Computed properties of Ti3SbTe6 (R-3)

Ti3SbTe6 was built from Ti3VTe6 (R-3; itself a constructed crystal) by replacing V by Sb.

How was it computed?
The geometry is from r2SCAN (our DFT code, 500 eV cutoff) under symmetry constraints. Values from PBEsol (our DFT code) and the machine-learned potential PET-OMat-S follow a separate relaxation.

Computing times, on virtual CPUs of a shared AMD EPYC server
Method | k-points | One run
r2SCAN (our DFT code) | 6×6×6 | 1.7 min on 1 CPU
r2SCAN (VASP) | 6×6×6 | not given
PBEsol (our DFT code) | 6×6×6 | 57 s on 1 CPU
r2SCAN+rVV10 (our DFT code) | 6×6×6 | 70 s on 4 CPUs
v2-sregTM (VASP) | 6×6×6 | not given
PET-OMat-S | n/a | under 1 s on 1 CPU
One run is the wall time to compute the 10-atom cell from scratch, at fixed geometry with those k-points, plus any analysis of its bands, orbitals and charges, which differs between methods.

A machine-learned potential finds that this structure, once disturbed, distorts and gains at least 11 meV per atom. The density of states is a broadened average over interpolated bands, and can be 20% or more from the value at the Fermi level itself.

Where are the atoms?
The crystal is trigonal (R-3). Its primitive cell in POSCAR format:
Ti3SbTe6
1.0
3.3638 1.9421 7.5209
-3.3638 1.9421 7.5209
0 -3.8842 7.5209
Ti Sb Te
3 1 6
Direct
0 0 0
0.6664 0.6664 0.6664
0.3336 0.3336 0.3336
0.5 0.5 0.5
0.9308 0.2538 0.5933
0.0692 0.7462 0.4067
0.2538 0.5933 0.9308
0.7462 0.4067 0.0692
0.5933 0.9308 0.2538
0.4067 0.0692 0.7462

What does the calculation predict?
Property | r2SCAN | PBEsol | PET-OMat-S
Formation energy (eV/atom) | −0.596 | −0.522 | −0.526
Volume per atom (Å³) | 29.48 | 27.91 | 29.39
Bulk modulus (GPa) | n/a | n/a | 33
Density of states at E_F (states/eV per atom) | 0.78 | 0.72 | n/a

It has no band gap in r2SCAN, and the states at the Fermi level are mainly Ti d. The hybrid HSE06 in our DFT code has no result, as its electronic state failed the program's own checks.

What is known of its stability?
At 0 K, PBEsol finds no imaginary vibration at the zone centre, though PET-OMat-S finds it unstable, with imaginary vibration in a supercell of 80 atoms (down to 33i cm⁻¹).